Relaxed structures: KHI2

Films of KHI2 with (100) faces were cut to different thicknesses. Each has the bulk's composition, and bare surfaces. Indices refer to the conventional cell of the ordered crystal (I4/mcm). The in-plane lattice was held at the bulk's, and all atoms relaxed.

KHI2 (I4/mcm), relaxed in vdW-DF3-opt1 (Quantum ESPRESSO):
{"group": "I4/mcm", "cell": {"a": 7.89, "c": 8.239}, "sites": [["H", "4d", 0, 0.5, 0], ["I", "8h", 0.172, 0.328, 0], ["K", "4a", 0, 0, 0.25]]}

The (100) surface of KHI2 (I4/mcm), 3.9 Å film, relaxed in HSE06 (VASP):
8
Lattice="8.0711 0 0 0 8.8731 0 0 0 15.7024" pbc="T T F"
I 1.577 0 6.771
I 6.494 4.437 6.771
H 0 0 7.851
K 4.036 2.218 7.851
H 0 4.437 7.851
K 4.036 6.655 7.851
I 6.494 0 8.931
I 1.577 4.437 8.931

The (100) surface of KHI2 (I4/mcm), 3.9 Å film, relaxed in PBEsol (GPAW):
8
Lattice="7.889 0 0 0 8.5789 0 0 0 15.7024" pbc="T T F"
I 1.535 0 6.698
I 6.354 4.289 6.698
H 0 0 7.851
K 3.944 2.145 7.851
H 0 4.289 7.851
K 3.944 6.434 7.851
I 6.354 0 9.005
I 1.535 4.289 9.005

The (100) surface of KHI2 (I4/mcm), 3.9 Å film, relaxed in r2SCAN (VASP):
8
Lattice="8.0399 0 0 0 8.6398 0 0 0 15.7024" pbc="T T F"
I 1.549 0 6.723
I 6.491 4.32 6.723
H 0 0 7.851
K 4.02 2.16 7.851
H 0 4.32 7.851
K 4.02 6.48 7.851
I 6.491 0 8.979
I 1.549 4.32 8.979

The (100) surface of KHI2 (I4/mcm), 3.9 Å film, relaxed in vdW-DF3-opt1 (Quantum ESPRESSO):
8
Lattice="7.8892 0 0 0 8.238 0 0 0 15.7024" pbc="T T F"
I 1.493 0 6.632
I 6.396 4.119 6.632
H 0 0 7.851
K 3.945 2.059 7.851
H 0 4.119 7.851
K 3.945 6.178 7.851
I 6.396 0 9.07
I 1.493 4.119 9.07

The (100) surface of KHI2 (I4/mcm), 3.9 Å film, relaxed in LDA (SIESTA):
8
Lattice="7.7411 0 0 0 8.1829 0 0 0 15.7024" pbc="T T F"
I 1.499 0 6.662
I 6.243 4.091 6.662
H 0 0 7.851
K 3.871 2.046 7.851
H 0 4.091 7.851
K 3.871 6.137 7.851
I 6.243 0 9.04
I 1.499 4.091 9.04

The (100) surface of KHI2 (I4/mcm), 7.9 Å film, relaxed in HSE06 (VASP):
16
Lattice="8.0711 0 0 0 8.8731 0 0 0 19.6377" pbc="T T F"
I 2.08 0 6.347
I 5.991 4.437 6.347
H 0.687 0 7.281
H 7.384 4.437 7.281
I 6.779 0 8.596
K 4.036 2.218 8.612
I 1.293 4.437 8.596
K 4.036 6.655 8.612
I 2.743 0 11.041
K 0 2.218 11.025
I 5.328 4.437 11.041
K 0 6.655 11.025
H 4.722 0 12.357
H 3.349 4.437 12.357
I 6.115 0 13.291
I 1.956 4.437 13.291

The (100) surface of KHI2 (I4/mcm), 7.9 Å film, relaxed in PBEsol (GPAW):
16
Lattice="7.889 0 0 0 8.5789 0 0 0 19.6377" pbc="T T F"
I 1.937 0 6.409
I 5.952 4.289 6.409
H 0.516 0 7.485
H 7.373 4.289 7.485
K 3.944 2.145 8.377
K 3.944 6.434 8.377
I 6.713 0 8.749
I 1.176 4.289 8.749
I 2.769 0 10.889
I 5.12 4.289 10.889
K 0 2.145 11.261
K 0 6.434 11.261
H 4.461 0 12.152
H 3.428 4.289 12.152
I 5.881 0 13.228
I 2.007 4.289 13.228

The (100) surface of KHI2 (I4/mcm), 7.9 Å film, relaxed in r2SCAN (VASP):
16
Lattice="8.0399 0 0 0 8.6398 0 0 0 19.6377" pbc="T T F"
I 2.036 0 6.36
I 6.004 4.32 6.36
H 0.642 0 7.349
H 7.398 4.32 7.349
K 4.02 2.16 8.516
K 4.02 6.48 8.516
I 6.802 0 8.632
I 1.238 4.32 8.632
I 2.782 0 11.006
I 5.258 4.32 11.006
K 0 2.16 11.121
K 0 6.48 11.121
H 4.662 0 12.289
H 3.378 4.32 12.289
I 6.056 0 13.277
I 1.984 4.32 13.277

The (100) surface of KHI2 (I4/mcm), 7.9 Å film, relaxed in vdW-DF3-opt1 (Quantum ESPRESSO):
16
Lattice="7.8892 0 0 0 8.238 0 0 0 19.6377" pbc="T T F"
I 1.962 0 6.334
I 5.928 4.119 6.334
H 0.57 0 7.414
H 7.32 4.119 7.414
K 3.945 2.059 8.396
K 3.945 6.178 8.396
I 6.718 0 8.713
I 1.172 4.119 8.713
I 2.773 0 10.925
I 5.116 4.119 10.925
K 0 2.059 11.242
K 0 6.178 11.242
H 4.514 0 12.223
H 3.375 4.119 12.223
I 5.906 0 13.304
I 1.983 4.119 13.304

The (100) surface of KHI2 (I4/mcm), 7.9 Å film, relaxed in LDA (SIESTA):
16
Lattice="7.7411 0 0 0 8.1829 0 0 0 19.6377" pbc="T T F"
I 1.854 0 6.47
I 5.887 4.091 6.47
H 0.443 0 7.599
H 7.299 4.091 7.599
K 3.871 2.046 8.312
K 3.871 6.137 8.312
I 6.568 0 8.853
I 1.173 4.091 8.853
I 2.698 0 10.784
I 5.043 4.091 10.784
K 0 2.046 11.326
K 0 6.137 11.326
H 4.313 0 12.039
H 3.428 4.091 12.039
I 5.725 0 13.168
I 2.016 4.091 13.168

The (100) surface of KHI2 (I4/mcm), 11.8 Å film, relaxed in HSE06 (VASP):
24
Lattice="8.0711 0 0 0 8.8731 0 0 0 23.573" pbc="T T F"
I 1.755 0 6.305
I 6.316 4.437 6.305
H 0.436 0 7.42
H 7.635 4.437 7.42
K 4.036 2.218 8.177
K 4.036 6.655 8.177
I 6.784 0 8.821
I 1.287 4.437 8.821
I 2.587 0 10.558
I 5.484 4.437 10.558
H 4.036 0 11.787
K 0 2.218 11.787
H 4.036 4.437 11.787
K 0 6.655 11.787
I 5.484 0 13.015
I 2.587 4.437 13.015
I 1.287 0 14.752
I 6.784 4.437 14.752
K 4.036 2.218 15.396
K 4.036 6.655 15.396
H 7.635 0 16.153
H 0.436 4.437 16.153
I 6.316 0 17.268
I 1.755 4.437 17.268

The (100) surface of KHI2 (I4/mcm), 11.8 Å film, relaxed in PBEsol (GPAW):
24
Lattice="7.889 0 0 0 8.5789 0 0 0 23.573" pbc="T T F"
I 1.69 0 6.412
I 6.199 4.289 6.412
H 0.33 0 7.626
H 7.559 4.289 7.626
K 3.944 2.145 8.101
K 3.944 6.434 8.101
I 6.658 0 8.961
I 1.231 4.289 8.961
I 2.528 0 10.508
I 5.361 4.289 10.508
H 3.944 0 11.787
K 0 2.145 11.787
H 3.944 4.289 11.787
K 0 6.434 11.787
I 5.361 0 13.065
I 2.528 4.289 13.065
I 1.231 0 14.612
I 6.658 4.289 14.612
K 3.944 2.145 15.472
K 3.944 6.434 15.472
H 7.559 0 15.947
H 0.33 4.289 15.947
I 6.199 0 17.161
I 1.69 4.289 17.161

The (100) surface of KHI2 (I4/mcm), 11.8 Å film, relaxed in r2SCAN (VASP):
24
Lattice="8.0399 0 0 0 8.6398 0 0 0 23.573" pbc="T T F"
I 1.71 0 6.323
I 6.33 4.32 6.323
H 0.39 0 7.494
H 7.65 4.32 7.494
K 4.02 2.16 8.108
K 4.02 6.48 8.108
I 6.779 0 8.869
I 1.261 4.32 8.869
I 2.59 0 10.53
I 5.45 4.32 10.53
H 4.02 0 11.787
K 0 2.16 11.787
H 4.02 4.32 11.787
K 0 6.48 11.787
I 5.45 0 13.043
I 2.59 4.32 13.043
I 1.261 0 14.704
I 6.779 4.32 14.704
K 4.02 2.16 15.465
K 4.02 6.48 15.465
H 7.65 0 16.079
H 0.39 4.32 16.079
I 6.33 0 17.25
I 1.71 4.32 17.25

The (100) surface of KHI2 (I4/mcm), 11.8 Å film, relaxed in vdW-DF3-opt1 (Quantum ESPRESSO):
24
Lattice="7.8892 0 0 0 8.238 0 0 0 23.573" pbc="T T F"
I 1.653 0 6.354
I 6.236 4.119 6.354
H 0.332 0 7.598
H 7.557 4.119 7.598
K 3.945 2.059 8.071
K 3.945 6.178 8.071
I 6.656 0 8.976
I 1.234 4.119 8.976
I 2.532 0 10.498
I 5.357 4.119 10.498
H 3.945 0 11.787
K 0 2.059 11.787
H 3.945 4.119 11.787
K 0 6.178 11.787
I 5.357 0 13.075
I 2.532 4.119 13.075
I 1.234 0 14.597
I 6.656 4.119 14.597
K 3.945 2.059 15.502
K 3.945 6.178 15.502
H 7.557 0 15.975
H 0.332 4.119 15.975
I 6.236 0 17.219
I 1.653 4.119 17.219

The (100) surface of KHI2 (I4/mcm), 11.8 Å film, relaxed in LDA (SIESTA):
24
Lattice="7.7411 0 0 0 8.1829 0 0 0 23.573" pbc="T T F"
I 1.622 0 6.521
I 6.119 4.091 6.521
H 0.273 0 7.768
H 7.468 4.091 7.768
K 3.871 2.046 8.132
K 3.871 6.137 8.132
I 6.501 0 9.094
I 1.241 4.091 9.094
I 2.474 0 10.498
I 5.267 4.091 10.498
H 3.871 0 11.787
K 0 2.046 11.787
H 3.871 4.091 11.787
K 0 6.137 11.787
I 5.267 0 13.075
I 2.474 4.091 13.075
I 1.241 0 14.479
I 6.501 4.091 14.479
K 3.871 2.046 15.441
K 3.871 6.137 15.441
H 7.468 0 15.805
H 0.273 4.091 15.805
I 6.119 0 17.052
I 1.622 4.091 17.052
